Relaxed structures from a DFT study of these cases:
- HfCl4 adsorbed on a full inhibitor layer of ethanethiol (bound by EtSH → C2H5S* + ½ H2; 6.3 per nm²) on bare Ru(0001)
- the reaction [C2H5S]* + HfCl4 → Cl* + [C2H5S]HfCl3 at a full inhibitor layer of ethanethiol (bound by EtSH → C2H5S* + ½ H2; 6.3 per nm²) on bare Ru(0001)
- the reaction HfCl4 → HfCl3* + Cl* at a full inhibitor layer of ethanethiol (bound by EtSH → C2H5S* + ½ H2; 6.3 per nm²) on bare Ru(0001)
- HfCl4 adsorbed on a full inhibitor layer of ethanethiol (bound by EtSH → C2H5S* + ½ H2; 6.3 per nm²), less one molecule per cell, on bare Ru(0001)
- the reaction [C2H5S]* + HfCl4 → Cl* + [C2H5S]HfCl3 at a full inhibitor layer of ethanethiol (bound by EtSH → C2H5S* + ½ H2; 6.3 per nm²), less one molecule per cell, on bare Ru(0001)

They can include metastable forms and reference structures, such as a clean host or a free molecule. Learned potentials proposed many of the starting structures, and made any amorphous part.

A slab (C20Cl4H50HfRu100S10), relaxed in r2SCAN+rVV10 with the first 50 atoms held:
185
Lattice="13.485 0 0 -6.7425 11.6784 0 0 0 30" pbc="T T F"
Ru 0 1.557 6
Ru 2.697 1.557 6
Ru 5.394 1.557 6
Ru 8.091 1.557 6
Ru 10.788 1.557 6
Ru -1.349 3.893 6
Ru 1.348 3.893 6
Ru 4.045 3.893 6
Ru 6.742 3.893 6
Ru 9.439 3.893 6
Ru -2.697 6.229 6
Ru 0 6.229 6
Ru 2.697 6.229 6
Ru 5.394 6.229 6
Ru 8.091 6.229 6
Ru -4.046 8.564 6
Ru -1.349 8.564 6
Ru 1.348 8.564 6
Ru 4.045 8.564 6
Ru 6.742 8.564 6
Ru -5.394 10.9 6
Ru -2.697 10.9 6
Ru 0 10.9 6
Ru 2.697 10.9 6
Ru 5.394 10.9 6
Ru 1.348 0.779 8.126
Ru 4.045 0.779 8.126
Ru 6.742 0.779 8.126
Ru 9.439 0.779 8.126
Ru 12.136 0.779 8.126
Ru 0 3.114 8.126
Ru 2.697 3.114 8.126
Ru 5.394 3.114 8.126
Ru 8.091 3.114 8.126
Ru 10.788 3.114 8.126
Ru -1.349 5.45 8.126
Ru 1.348 5.45 8.126
Ru 4.045 5.45 8.126
Ru 6.742 5.45 8.126
Ru 9.439 5.45 8.126
Ru -2.697 7.786 8.126
Ru 0 7.786 8.126
Ru 2.697 7.786 8.126
Ru 5.394 7.786 8.126
Ru 8.091 7.786 8.126
Ru -4.046 10.121 8.126
Ru -1.349 10.121 8.126
Ru 1.348 10.121 8.126
Ru 4.045 10.121 8.126
Ru 6.742 10.121 8.126
Ru -0.002 1.552 10.229
Ru 2.695 1.553 10.247
Ru 5.394 1.563 10.244
Ru 10.79 1.552 10.24
Ru -1.35 3.893 10.24
Ru 4.043 3.89 10.248
Ru 6.744 3.887 10.218
Ru -2.698 6.227 10.242
Ru -0.002 6.227 10.23
Ru 2.7 6.221 10.242
Ru 5.38 6.235 10.239
Ru 8.098 6.216 10.246
Ru -4.043 8.565 10.238
Ru -1.357 8.572 10.24
Ru 1.352 8.561 10.246
Ru 4.044 8.564 10.246
Ru 6.736 8.563 10.234
Ru -2.7 10.897 10.242
Ru -0.006 10.898 10.234
Ru 5.385 10.9 10.248
Ru 8.089 1.584 10.271
Ru 1.352 3.885 10.252
Ru 9.428 3.877 10.268
Ru -5.393 10.901 10.251
Ru 2.698 10.898 10.253
Ru 1.339 0.778 12.31
Ru 4.013 0.773 12.322
Ru 6.734 0.771 12.307
Ru 9.473 0.771 12.274
Ru 12.101 0.757 12.315
Ru -0.013 3.103 12.303
Ru 2.734 3.139 12.335
Ru 5.403 3.089 12.299
Ru 10.788 3.105 12.314
Ru -1.331 5.439 12.304
Ru 1.357 5.442 12.298
Ru 4.019 5.442 12.331
Ru 6.74 5.469 12.286
Ru 9.465 5.504 12.325
Ru -2.722 7.787 12.319
Ru -0.005 7.781 12.298
Ru 2.722 7.804 12.32
Ru 5.406 7.764 12.314
Ru 8.1 7.788 12.291
Ru -1.338 10.111 12.309
Ru 1.352 10.109 12.296
Ru 4.005 10.125 12.345
Ru 6.735 10.118 12.301
Ru -4.027 10.15 12.324
Ru 8.179 3.081 12.561
S -0.104 1.578 14.022
S 6.643 3.986 13.969
S 0.006 6.247 14.015
S 6.739 8.592 14.02
S -0.015 10.913 14.028
S 3.534 4.182 14.3
S -3.215 6.563 14.268
S 3.496 8.822 14.279
S -3.267 11.224 14.269
S 9.684 3.034 14.38
H 10.428 0.796 14.945
H 8.669 0.919 14.928
C 9.584 1.41 15.269
H 1.396 4.432 15.332
H 8.154 6.841 15.316
H 1.334 8.93 15.293
H -5.401 11.487 15.289
H 2.31 1.285 15.427
H -4.343 8.305 15.45
C 2.322 0.2 15.543
H 2.385 5.891 15.503
H 2.232 10.438 15.511
C 2.384 4.803 15.587
C 9.142 7.22 15.561
H -1.705 9.227 15.634
C 2.297 9.353 15.571
C -0.511 1.738 15.825
H -1.334 2.453 15.825
C 6.615 3.937 15.8
H -1.72 4.698 15.844
C -0.376 6.373 15.826
H 5.081 6.973 15.81
C 6.35 8.709 15.831
C -0.468 10.978 15.831
H 5.523 0.084 15.86
H 6.849 1.813 15.9
H 5.173 2.357 15.888
H -1.132 7.153 15.851
H 5.578 9.474 15.861
H 5.113 11.571 15.937
H 7.623 4.211 16.123
H 5.91 4.722 16.072
H 0.36 2.209 16.286
C 6.171 2.576 16.273
H 0.536 6.738 16.303
H 7.255 9.09 16.312
C -0.899 5.099 16.443
C 5.862 7.412 16.437
C -1.016 9.673 16.357
H 0.422 11.308 16.369
C 12.602 0.441 16.512
H -0.126 4.342 16.538
H 6.667 6.69 16.554
H -0.226 8.963 16.584
H 6.718 11.468 16.65
C 9.56 1.63 16.773
C -3.906 6.786 16.947
C 2.742 8.905 16.95
C -3.99 11.456 16.934
H 2.862 3.249 17.024
C 2.829 4.341 16.962
H 9.636 5.698 17.02
H 2.836 7.818 17.013
H -3.941 10.368 17.021
H 8.677 2.194 17.076
H 10.436 2.186 17.111
H 3.735 0.18 17.196
H 3.824 4.718 17.209
H -2.927 7.193 17.211
H 3.706 9.341 17.22
H 9.545 0.67 17.299
H -1.588 9.862 17.273
H 6.153 2.527 17.367
H -1.28 5.314 17.446
H 5.442 7.606 17.428
H 12.186 0.656 17.5
H 2.041 0.142 17.682
H 2.135 4.704 17.729
H 8.863 7.143 17.695
H 2.013 9.225 17.7
Cl 0.019 7.446 19.262
Cl 0.223 11.259 19.367
Cl -3.123 9.48 19.837
Hf -0.846 9.378 20.181
Cl -0.48 9.301 22.45

A slab (C20H50Ru100S10), relaxed in r2SCAN+rVV10 with the first 50 atoms held:
180
Lattice="13.485 0 0 -6.7425 11.6784 0 0 0 25" pbc="T T F"
Ru 0 1.557 6
Ru 2.697 1.557 6
Ru 5.394 1.557 6
Ru 8.091 1.557 6
Ru 10.788 1.557 6
Ru -1.349 3.893 6
Ru 1.348 3.893 6
Ru 4.045 3.893 6
Ru 6.742 3.893 6
Ru 9.439 3.893 6
Ru -2.697 6.229 6
Ru 0 6.229 6
Ru 2.697 6.229 6
Ru 5.394 6.229 6
Ru 8.091 6.229 6
Ru -4.046 8.564 6
Ru -1.349 8.564 6
Ru 1.348 8.564 6
Ru 4.045 8.564 6
Ru 6.742 8.564 6
Ru -5.394 10.9 6
Ru -2.697 10.9 6
Ru 0 10.9 6
Ru 2.697 10.9 6
Ru 5.394 10.9 6
Ru 1.348 0.779 8.126
Ru 4.045 0.779 8.126
Ru 6.742 0.779 8.126
Ru 9.439 0.779 8.126
Ru 12.136 0.779 8.126
Ru 0 3.114 8.126
Ru 2.697 3.114 8.126
Ru 5.394 3.114 8.126
Ru 8.091 3.114 8.126
Ru 10.788 3.114 8.126
Ru -1.349 5.45 8.126
Ru 1.348 5.45 8.126
Ru 4.045 5.45 8.126
Ru 6.742 5.45 8.126
Ru 9.439 5.45 8.126
Ru -2.697 7.786 8.126
Ru 0 7.786 8.126
Ru 2.697 7.786 8.126
Ru 5.394 7.786 8.126
Ru 8.091 7.786 8.126
Ru -4.046 10.121 8.126
Ru -1.349 10.121 8.126
Ru 1.348 10.121 8.126
Ru 4.045 10.121 8.126
Ru 6.742 10.121 8.126
Ru -0.008 1.556 10.239
Ru 2.697 1.556 10.245
Ru 5.381 1.566 10.246
Ru 8.091 1.556 10.243
Ru 10.788 1.558 10.246
Ru -1.364 3.9 10.25
Ru 1.352 3.892 10.242
Ru 6.737 3.893 10.238
Ru -0.006 6.226 10.234
Ru 2.699 6.226 10.245
Ru 5.382 6.234 10.246
Ru 8.095 6.228 10.248
Ru -4.046 8.564 10.245
Ru -1.361 8.572 10.24
Ru 1.35 8.562 10.244
Ru 4.046 8.563 10.249
Ru 6.737 8.563 10.236
Ru -5.393 10.899 10.245
Ru -2.698 10.9 10.249
Ru -0.006 10.9 10.235
Ru 2.696 10.893 10.239
Ru 5.38 10.909 10.245
Ru 4.047 3.891 10.251
Ru 9.44 3.895 10.25
Ru -2.698 6.228 10.252
Ru 1.355 0.778 12.297
Ru 4.014 0.775 12.331
Ru 6.737 0.777 12.292
Ru 9.455 0.793 12.306
Ru 12.141 0.77 12.325
Ru -0.001 3.116 12.29
Ru 2.718 3.143 12.326
Ru 5.407 3.102 12.327
Ru 8.103 3.111 12.299
Ru 10.749 3.119 12.339
Ru -1.344 5.436 12.322
Ru 1.355 5.449 12.296
Ru 4.018 5.443 12.334
Ru 6.742 5.443 12.297
Ru 9.462 5.489 12.341
Ru -2.722 7.789 12.325
Ru -0.005 7.782 12.29
Ru 2.717 7.813 12.327
Ru 5.399 7.77 12.317
Ru 8.094 7.788 12.3
Ru -1.344 10.109 12.317
Ru 1.35 10.119 12.299
Ru 4.013 10.113 12.327
Ru 6.735 10.119 12.293
Ru -4.029 10.152 12.327
S 0.001 1.629 14.019
S 6.761 3.946 14.035
S 0.002 6.284 14.016
S 6.724 8.623 14.021
S -0.021 10.96 14.022
S 10.251 1.767 14.245
S 3.503 4.178 14.284
S -3.232 6.588 14.294
S 3.485 8.862 14.287
S -3.281 11.212 14.289
H 8.094 2.179 15.244
H 1.364 4.455 15.322
H -4.384 8.418 15.302
H 1.337 9.116 15.31
H -5.421 11.484 15.34
H 2.3 1.278 15.433
H 2.348 5.923 15.431
H 8.166 6.92 15.409
H 2.303 10.591 15.435
C 2.31 0.196 15.569
C 9.103 2.106 15.644
C 2.352 4.84 15.561
C 9.15 7.359 15.554
C 2.32 9.508 15.559
H -1.093 2.847 15.696
H 9.551 4.207 15.729
H 5.624 5.107 15.728
H -1.019 7.495 15.74
H 5.612 0.423 15.751
C -0.369 2.038 15.791
C 6.412 4.359 15.807
C -0.286 6.693 15.801
C 6.405 9.014 15.809
H 5.646 9.794 15.752
C -0.378 11.315 15.809
H 11.747 0.403 16.075
H 5.082 7.354 16.14
H -1.716 9.657 16.073
H 7.285 0.055 16.217
H 0.561 2.439 16.201
H 5.133 2.674 16.172
H 7.321 4.835 16.178
H -1.668 5.095 16.152
H 0.659 7.098 16.169
H 7.335 9.445 16.186
H 9.176 1.213 16.275
C 9.536 3.344 16.4
C 12.57 0.886 16.607
C 5.979 3.176 16.645
C -0.794 5.537 16.63
C 5.935 7.83 16.626
C -0.873 10.118 16.589
H -0.094 9.373 16.729
H 13.332 0.139 16.823
H 6.781 2.454 16.786
H 10.54 3.219 16.81
H -0.04 4.765 16.768
H 6.72 7.089 16.765
C 2.797 4.449 16.957
C -3.822 7.149 16.965
C 2.759 9.111 16.955
C -3.98 11.494 16.965
H 2.869 3.364 17.069
H -2.843 7.612 17.108
H 2.843 8.026 17.058
H -3.905 10.41 17.086
H 3.737 0.247 17.2
H 8.863 3.551 17.238
H 3.772 4.875 17.199
H 9.75 6.091 17.216
H 3.728 9.545 17.206
H 12.189 1.262 17.562
H 5.662 3.522 17.633
H -1.091 5.897 17.619
H 5.62 8.17 17.617
H -1.211 10.438 17.579
H 2.048 0.191 17.705
H 2.081 4.819 17.698
H 8.973 7.611 17.68
H 2.034 9.467 17.694

A slab (C20H50Ru100S10), relaxed in r2SCAN+rVV10 with the first 50 atoms held:
180
Lattice="13.485 0 0 -6.7425 11.6784 0 0 0 25" pbc="T T F"
Ru 0 1.557 6
Ru 2.697 1.557 6
Ru 5.394 1.557 6
Ru 8.091 1.557 6
Ru 10.788 1.557 6
Ru -1.349 3.893 6
Ru 1.348 3.893 6
Ru 4.045 3.893 6
Ru 6.742 3.893 6
Ru 9.439 3.893 6
Ru -2.697 6.229 6
Ru 0 6.229 6
Ru 2.697 6.229 6
Ru 5.394 6.229 6
Ru 8.091 6.229 6
Ru -4.046 8.564 6
Ru -1.349 8.564 6
Ru 1.348 8.564 6
Ru 4.045 8.564 6
Ru 6.742 8.564 6
Ru -5.394 10.9 6
Ru -2.697 10.9 6
Ru 0 10.9 6
Ru 2.697 10.9 6
Ru 5.394 10.9 6
Ru 1.348 0.779 8.126
Ru 4.045 0.779 8.126
Ru 6.742 0.779 8.126
Ru 9.439 0.779 8.126
Ru 12.136 0.779 8.126
Ru 0 3.114 8.126
Ru 2.697 3.114 8.126
Ru 5.394 3.114 8.126
Ru 8.091 3.114 8.126
Ru 10.788 3.114 8.126
Ru -1.349 5.45 8.126
Ru 1.348 5.45 8.126
Ru 4.045 5.45 8.126
Ru 6.742 5.45 8.126
Ru 9.439 5.45 8.126
Ru -2.697 7.786 8.126
Ru 0 7.786 8.126
Ru 2.697 7.786 8.126
Ru 5.394 7.786 8.126
Ru 8.091 7.786 8.126
Ru -4.046 10.121 8.126
Ru -1.349 10.121 8.126
Ru 1.348 10.121 8.126
Ru 4.045 10.121 8.126
Ru 6.742 10.121 8.126
Ru -0.003 1.552 10.228
Ru 2.696 1.553 10.246
Ru 5.394 1.562 10.246
Ru 10.79 1.552 10.241
Ru -1.35 3.892 10.24
Ru 4.044 3.89 10.248
Ru 6.744 3.887 10.218
Ru -2.697 6.227 10.242
Ru -0.002 6.228 10.23
Ru 2.7 6.221 10.242
Ru 5.379 6.235 10.239
Ru 8.098 6.216 10.245
Ru -4.043 8.564 10.239
Ru -1.357 8.572 10.241
Ru 1.353 8.561 10.246
Ru 4.045 8.565 10.247
Ru 6.736 8.564 10.234
Ru -2.699 10.897 10.244
Ru -0.006 10.899 10.236
Ru 5.385 10.9 10.248
Ru 8.088 1.584 10.272
Ru 1.353 3.884 10.251
Ru 9.428 3.876 10.267
Ru -5.393 10.901 10.251
Ru 2.698 10.898 10.254
Ru 1.34 0.778 12.308
Ru 4.013 0.77 12.324
Ru 6.734 0.768 12.31
Ru 9.473 0.772 12.274
Ru 12.101 0.757 12.316
Ru -0.013 3.103 12.302
Ru 2.734 3.136 12.333
Ru 5.404 3.089 12.299
Ru 10.788 3.105 12.313
Ru -1.33 5.44 12.303
Ru 1.357 5.441 12.296
Ru 4.019 5.442 12.332
Ru 6.741 5.47 12.284
Ru 9.465 5.504 12.323
Ru -2.722 7.784 12.319
Ru -0.004 7.781 12.297
Ru 2.723 7.803 12.319
Ru 5.405 7.765 12.313
Ru 8.099 7.789 12.29
Ru -4.026 10.15 12.325
Ru -1.337 10.11 12.31
Ru 1.351 10.11 12.296
Ru 4.005 10.127 12.346
Ru 6.735 10.12 12.3
Ru 8.179 3.081 12.562
S -0.101 1.581 14.02
S 6.643 3.993 13.967
S 0.007 6.251 14.015
S 6.737 8.597 14.017
S -0.016 10.911 14.036
S 3.529 4.174 14.298
S -3.22 6.559 14.267
S 3.494 8.82 14.279
S -3.267 11.218 14.272
S 9.685 3.039 14.378
H 8.681 0.92 14.935
H 10.44 0.807 14.954
C 9.593 1.419 15.273
H 1.379 4.383 15.318
H 8.139 6.822 15.299
H 1.321 8.924 15.269
H -5.402 11.45 15.3
H 2.28 1.268 15.415
H -4.367 8.291 15.443
C 2.315 0.185 15.544
H 2.351 5.848 15.525
H 2.23 10.415 15.543
C 2.362 4.759 15.587
C 9.123 7.205 15.552
C 2.285 9.328 15.572
C -0.504 1.77 15.821
H -1.33 2.483 15.809
C 6.617 3.971 15.797
C -0.378 6.413 15.823
H 5.086 6.991 15.82
H -1.135 7.193 15.828
C 6.348 8.732 15.828
H -1.757 9.313 15.776
C -0.451 11.016 15.843
H 5.537 0.12 15.857
H 6.858 1.85 15.917
H 5.18 2.388 15.908
H -1.721 4.738 15.881
H 5.573 9.495 15.85
H 5.133 11.597 15.96
H 7.624 4.252 16.116
H 5.909 4.756 16.059
H 0.366 2.252 16.273
C 6.179 2.614 16.287
H 0.533 6.789 16.294
H 7.252 9.12 16.304
C 5.864 7.438 16.445
C -0.986 9.732 16.427
H 0.445 11.368 16.358
C 12.614 0.484 16.53
C -0.898 5.15 16.468
H -0.123 4.396 16.574
H 6.672 6.721 16.569
H -0.202 8.995 16.57
H 6.734 11.52 16.687
C 9.568 1.652 16.775
C 9.554 6.771 16.939
C 2.709 8.833 16.941
C -3.979 11.474 16.94
H 2.854 3.182 16.992
C 2.808 4.274 16.954
H 9.62 5.683 17.011
H 2.825 7.746 16.959
H -3.912 10.389 17.05
H 8.684 2.217 17.072
H 10.441 2.217 17.106
H 3.741 0.219 17.181
H 3.799 4.656 17.209
H -2.958 7.187 17.208
H 3.66 9.274 17.248
H 9.559 0.698 17.311
H 6.166 2.576 17.381
H 5.44 7.637 17.434
H -1.435 9.937 17.405
H 12.188 0.712 17.511
H -1.275 5.383 17.469
H 2.052 0.169 17.685
H 2.11 4.612 17.727
H 8.829 7.119 17.683
H 1.959 9.107 17.69

A slab (C20Cl4H50HfRu100S10), relaxed in r2SCAN+rVV10 with the first 50 atoms held:
185
Lattice="13.485 0 0 -6.7425 11.6784 0 0 0 30" pbc="T T F"
Ru 0 1.557 6
Ru 2.697 1.557 6
Ru 5.394 1.557 6
Ru 8.091 1.557 6
Ru 10.788 1.557 6
Ru -1.349 3.893 6
Ru 1.348 3.893 6
Ru 4.045 3.893 6
Ru 6.742 3.893 6
Ru 9.439 3.893 6
Ru -2.697 6.229 6
Ru 0 6.229 6
Ru 2.697 6.229 6
Ru 5.394 6.229 6
Ru 8.091 6.229 6
Ru -4.046 8.564 6
Ru -1.349 8.564 6
Ru 1.348 8.564 6
Ru 4.045 8.564 6
Ru 6.742 8.564 6
Ru -5.394 10.9 6
Ru -2.697 10.9 6
Ru 0 10.9 6
Ru 2.697 10.9 6
Ru 5.394 10.9 6
Ru 1.348 0.779 8.126
Ru 4.045 0.779 8.126
Ru 6.742 0.779 8.126
Ru 9.439 0.779 8.126
Ru 12.136 0.779 8.126
Ru 0 3.114 8.126
Ru 2.697 3.114 8.126
Ru 5.394 3.114 8.126
Ru 8.091 3.114 8.126
Ru 10.788 3.114 8.126
Ru -1.349 5.45 8.126
Ru 1.348 5.45 8.126
Ru 4.045 5.45 8.126
Ru 6.742 5.45 8.126
Ru 9.439 5.45 8.126
Ru -2.697 7.786 8.126
Ru 0 7.786 8.126
Ru 2.697 7.786 8.126
Ru 5.394 7.786 8.126
Ru 8.091 7.786 8.126
Ru -4.046 10.121 8.126
Ru -1.349 10.121 8.126
Ru 1.348 10.121 8.126
Ru 4.045 10.121 8.126
Ru 6.742 10.121 8.126
Ru 0.001 1.55 10.23
Ru 2.693 1.559 10.242
Ru 5.382 1.575 10.238
Ru 8.085 1.556 10.237
Ru 10.801 1.554 10.237
Ru -1.363 3.91 10.224
Ru 6.741 3.884 10.233
Ru 9.443 3.888 10.249
Ru -0.002 6.222 10.223
Ru 2.688 6.2 10.246
Ru 5.413 6.222 10.239
Ru 8.101 6.224 10.244
Ru -4.03 8.565 10.22
Ru 6.735 8.588 10.217
Ru -2.684 10.888 10.243
Ru 0.007 10.889 10.214
Ru 1.353 3.923 10.255
Ru 4.077 3.877 10.263
Ru -2.701 6.24 10.263
Ru -1.339 8.569 10.262
Ru 1.343 8.556 10.253
Ru 4.061 8.566 10.257
Ru -5.396 10.887 10.275
Ru 2.691 10.856 10.276
Ru 5.393 10.896 10.255
Ru 6.758 0.746 12.245
Ru -0.023 3.103 12.238
Ru 8.081 7.779 12.214
Ru 1.366 0.822 12.306
Ru 4.019 0.778 12.286
Ru 9.467 0.806 12.294
Ru 12.156 0.796 12.295
Ru 2.696 3.107 12.28
Ru 8.092 3.095 12.301
Ru 10.765 3.053 12.313
Ru -1.367 5.434 12.295
Ru 4.047 5.45 12.285
Ru 6.743 5.457 12.321
Ru 2.722 7.744 12.275
Ru 5.456 7.744 12.327
Ru -0.029 7.757 12.312
Ru -4.05 10.133 12.314
Ru -1.346 10.107 12.307
Ru 9.481 5.422 12.355
Ru -2.717 7.836 12.394
Ru 4.044 10.08 12.383
Ru 1.378 10.099 12.538
Ru 6.811 10.098 12.462
Ru 5.347 3.035 12.568
Ru 1.393 5.442 12.568
S 6.745 4.031 14.084
S -0.17 6.278 14.063
S 2.733 9.098 14.07
S 0.004 11.091 14.073
S 0.222 1.949 14.156
S 9.776 2.054 14.246
S 2.937 4.878 14.192
Cl 5.364 10.884 14.242
S -5.191 9.705 14.306
S 4.6 1.584 14.365
Hf 8.353 7.159 14.721
Cl 9.661 5.099 14.799
Cl 5.827 7.639 14.785
S -2.698 7.89 14.787
H 0.959 0.089 15.331
H -2.714 10.269 15.263
H 6.902 1.296 15.438
H 2.449 1.51 15.377
H 8.387 0.376 15.507
H 11.755 1.447 15.478
H -0.7 3.58 15.517
H 1.053 3.77 15.501
H 2.617 6.843 15.495
C 7.308 0.303 15.611
C 0.246 3.05 15.641
H 3.176 3.081 15.59
H 4.227 6.206 15.64
H -1.201 9.489 15.62
C 10.697 1.436 15.726
C 3.37 2.014 15.652
C 3.178 5.936 15.694
C -2.28 9.384 15.734
C -5.341 10.865 15.745
H 5.123 3.843 15.82
C 6.121 4.273 15.825
H 10.411 0.392 15.865
H 6.043 5.354 15.932
C -0.052 6.679 15.897
H -0.284 7.741 15.904
C 2.466 9.368 15.884
H 2.178 10.408 15.936
H -4.313 11.078 16.032
H 0.994 6.552 16.144
H 1.591 8.757 16.109
H -1.982 5.946 16.559
H 4.438 9.792 16.632
H 6.313 10.147 16.622
H 10.63 3.315 16.808
H 8.015 4.106 16.838
H 4.011 8.097 16.773
C 3.617 9.107 16.828
C 10.365 2.266 16.949
H 7.064 2.611 16.851
C 7.009 3.697 16.902
C -0.937 5.924 16.862
C 7.342 10.34 16.913
C 0.103 11.424 16.935
H -0.445 1.549 17.045
C 3.869 1.62 17.03
C 0.32 2.321 16.967
H -0.623 4.893 16.991
C 2.858 5.291 17.029
H -0.978 11.48 17.016
H 1.283 1.843 17.119
H 1.85 4.877 17.086
H 0.399 10.388 17.102
H 3.862 0.538 17.17
H 4.885 1.975 17.207
H 9.301 2.222 17.18
Cl 8.025 6.928 17.159
C -2.66 9.203 17.192
H 3.562 4.492 17.265
H -3.73 9.057 17.316
H 7.741 9.416 17.322
H -2.171 8.325 17.616
H 7.272 0.347 17.745
H -6.143 11.094 17.706
H 10.913 1.888 17.818
H 3.231 2.054 17.805
H 0.163 3.022 17.794
H 2.952 6.045 17.817
H -0.857 6.409 17.841
H 3.26 9.286 17.847
H -2.358 10.072 17.782
H 6.603 3.977 17.879

A slab (C20Cl4H50HfRu100S10), relaxed in r2SCAN+rVV10 with the first 50 atoms held:
185
Lattice="13.485 0 0 -6.7425 11.6784 0 0 0 30" pbc="T T F"
Ru 0 1.557 6
Ru 2.697 1.557 6
Ru 5.394 1.557 6
Ru 8.091 1.557 6
Ru 10.788 1.557 6
Ru -1.349 3.893 6
Ru 1.348 3.893 6
Ru 4.045 3.893 6
Ru 6.742 3.893 6
Ru 9.439 3.893 6
Ru -2.697 6.229 6
Ru 0 6.229 6
Ru 2.697 6.229 6
Ru 5.394 6.229 6
Ru 8.091 6.229 6
Ru -4.046 8.564 6
Ru -1.349 8.564 6
Ru 1.348 8.564 6
Ru 4.045 8.564 6
Ru 6.742 8.564 6
Ru -5.394 10.9 6
Ru -2.697 10.9 6
Ru 0 10.9 6
Ru 2.697 10.9 6
Ru 5.394 10.9 6
Ru 1.348 0.779 8.126
Ru 4.045 0.779 8.126
Ru 6.742 0.779 8.126
Ru 9.439 0.779 8.126
Ru 12.136 0.779 8.126
Ru 0 3.114 8.126
Ru 2.697 3.114 8.126
Ru 5.394 3.114 8.126
Ru 8.091 3.114 8.126
Ru 10.788 3.114 8.126
Ru -1.349 5.45 8.126
Ru 1.348 5.45 8.126
Ru 4.045 5.45 8.126
Ru 6.742 5.45 8.126
Ru 9.439 5.45 8.126
Ru -2.697 7.786 8.126
Ru 0 7.786 8.126
Ru 2.697 7.786 8.126
Ru 5.394 7.786 8.126
Ru 8.091 7.786 8.126
Ru -4.046 10.121 8.126
Ru -1.349 10.121 8.126
Ru 1.348 10.121 8.126
Ru 4.045 10.121 8.126
Ru 6.742 10.121 8.126
Ru 0.001 1.545 10.228
Ru 2.694 1.556 10.241
Ru 5.385 1.574 10.239
Ru 8.092 1.562 10.236
Ru 10.803 1.556 10.236
Ru -1.363 3.907 10.22
Ru 6.741 3.885 10.231
Ru 9.443 3.887 10.249
Ru 0.002 6.225 10.22
Ru 5.411 6.223 10.242
Ru 8.103 6.231 10.245
Ru -4.031 8.566 10.222
Ru 6.735 8.584 10.211
Ru -2.686 10.886 10.248
Ru 0.012 10.885 10.214
Ru 5.394 10.9 10.232
Ru 1.354 3.925 10.256
Ru 4.077 3.883 10.264
Ru -2.704 6.241 10.259
Ru 2.692 6.217 10.267
Ru 4.053 8.549 10.251
Ru -1.335 8.57 10.265
Ru 1.361 8.555 10.273
Ru -5.395 10.887 10.277
Ru 2.671 10.869 10.259
Ru 6.773 0.743 12.243
Ru -0.022 3.102 12.235
Ru 8.08 7.782 12.216
Ru 1.376 0.814 12.308
Ru 4.027 0.773 12.282
Ru 9.468 0.794 12.295
Ru 12.159 0.79 12.305
Ru 2.702 3.109 12.281
Ru 8.092 3.101 12.303
Ru 10.763 3.051 12.318
Ru -1.373 5.428 12.284
Ru 4.045 5.456 12.299
Ru 6.742 5.463 12.317
Ru -0.027 7.747 12.31
Ru 5.434 7.747 12.333
Ru 2.75 7.797 12.331
Ru -4.055 10.131 12.326
Ru -1.346 10.104 12.313
Ru 4.059 10.105 12.253
Ru 9.482 5.42 12.351
Ru -2.722 7.833 12.39
Ru 6.79 10.095 12.459
Ru 5.35 3.035 12.55
Ru 1.386 5.43 12.568
Ru 1.433 10.073 12.571
S 0.019 11.07 14.034
S 0.207 1.886 14.122
S 6.752 4.025 14.071
S -0.198 6.237 14.06
S 2.923 4.783 14.169
Cl 5.242 10.831 14.158
S 4.661 1.557 14.341
S 9.769 2.046 14.253
S -5.253 9.675 14.311
S 2.047 8.666 14.382
Hf 8.311 7.124 14.72
Cl 9.658 5.091 14.783
Cl 5.778 7.568 14.807
S -2.737 7.884 14.78
H 2.525 1.292 15.349
H -2.824 10.259 15.257
H 0.824 0.026 15.372
H 8.407 0.271 15.448
H 4.147 9.267 15.423
H 11.773 1.448 15.459
H -0.722 3.493 15.508
H 1.026 3.711 15.451
C 3.405 1.858 15.641
H 3.128 2.908 15.641
C 0.235 2.979 15.615
H 2.616 6.656 15.58
H -1.282 9.518 15.605
C 7.359 0.065 15.651
H 6.829 1.015 15.694
C 10.721 1.463 15.731
C 3.174 5.738 15.743
H 4.224 6.009 15.707
C -2.356 9.39 15.724
C 3.115 9.358 15.728
H 5.17 3.739 15.826
C 6.158 4.195 15.831
H 2.859 10.412 15.77
C -5.512 10.784 15.784
H 10.423 0.431 15.913
C -0.079 6.6 15.896
H -0.245 7.675 15.919
H 6.059 5.269 15.979
H 0.959 6.42 16.142
H -4.509 10.979 16.161
H -2.046 5.95 16.547
H 6.079 10.02 16.522
H 7.203 2.525 16.734
H 0.638 9.865 16.736
H 10.669 3.374 16.765
H 8.059 4.072 16.829
C -1.003 5.869 16.844
H 4.238 0.35 16.941
C 0.354 2.261 16.943
C 10.43 2.325 16.943
C 7.081 3.599 16.864
C 7.088 10.222 16.877
C 0.397 10.915 16.894
C 3.975 1.408 16.973
H -0.381 1.462 17.036
H -0.741 4.821 16.953
C 2.832 5.048 17.048
H 1.339 1.825 17.083
H 1.807 4.68 17.09
C 2.933 8.683 17.084
H 4.88 1.963 17.231
H 9.38 2.267 17.223
Cl 8.025 6.86 17.158
H 3.641 7.864 17.201
H 1.926 8.294 17.246
C -2.733 9.191 17.181
H -0.63 10.98 17.244
H 3.501 4.213 17.259
H -3.795 8.987 17.3
H 7.482 9.3 17.298
H -2.197 8.342 17.61
H 7.027 10.963 17.681
H 1.047 11.288 17.692
H 3.255 1.55 17.783
H 11.021 1.977 17.795
H 0.18 2.964 17.765
H -0.894 6.333 17.83
H -2.486 10.076 17.773
H 6.662 3.783 17.858
H 2.955 5.77 17.86
H 3.136 9.406 17.878
